Relaxed point defects in AgTaS3 (Cmcm)

Each is one defect in a periodic cell, named by the atoms that it adds and removes. Nearby atoms may have rearranged, and its site needn't be the most stable one. Unless it was free, the lattice is the bulk crystal's, which may come from another functional.

Ta in place of one Ag atom (Ag9S30Ta11, charge +1, atomic moments summing to 0.7 μB), loosely relaxed in r2SCAN:
50
Lattice="6.7733 0 -7.7816 1.6933 7.0683 7.7816 1.6933 -7.0683 7.7816" pbc="T T T"
S 6.777 -1.31 -5.942
Ag 6.833 0.066 -3.951
Ag 3.426 0.004 -3.929
Ta 6.739 -3.737 -1.985
S 6.787 1.454 -1.914
S 6.764 4.659 -0.58
S 5.114 -2.473 -0.547
Ag 3.461 -0.07 -0.043
Ag 6.828 -0.006 0.033
S 6.687 -4.709 0.481
S 5.068 2.463 0.549
S 8.451 2.522 0.535
Ta 8.464 -6.244 0.569
Ta 8.487 -3.415 1.904
S 6.783 -1.522 1.936
Ta 6.73 3.743 1.926
S 5.058 5.61 1.918
Ta 5.1 -3.369 1.976
S 3.414 -1.474 1.961
Ta 3.343 3.723 1.961
S 3.369 -4.654 3.328
S 6.766 -4.692 3.344
S 1.727 2.341 3.341
S 5.084 2.448 3.33
S 8.468 2.469 3.307
Ag 6.824 0.035 3.798
Ag 3.374 0.012 3.895
S 1.68 -2.476 4.412
S 5.085 -2.474 4.438
S 8.46 -2.513 4.397
S 3.374 4.61 4.426
S 6.769 4.643 4.428
S 5.088 -5.636 5.82
Ta 3.412 -3.744 5.789
Ta 6.785 -3.736 5.835
S 6.76 1.455 5.782
Ta 1.693 3.363 5.827
Ta 5.063 3.367 5.827
S 3.396 1.472 5.86
S 1.701 -2.529 7.199
S 5.048 -2.477 7.216
S 3.4 4.664 7.218
Ag 6.704 -0.084 7.671
Ag 3.324 0.032 7.83
S 3.466 -4.703 8.254
S 5.073 2.456 8.325
S 3.374 -1.498 9.721
Ta 3.406 3.731 9.701
Ag 3.238 -0.188 11.811
S 3.375 1.327 13.717
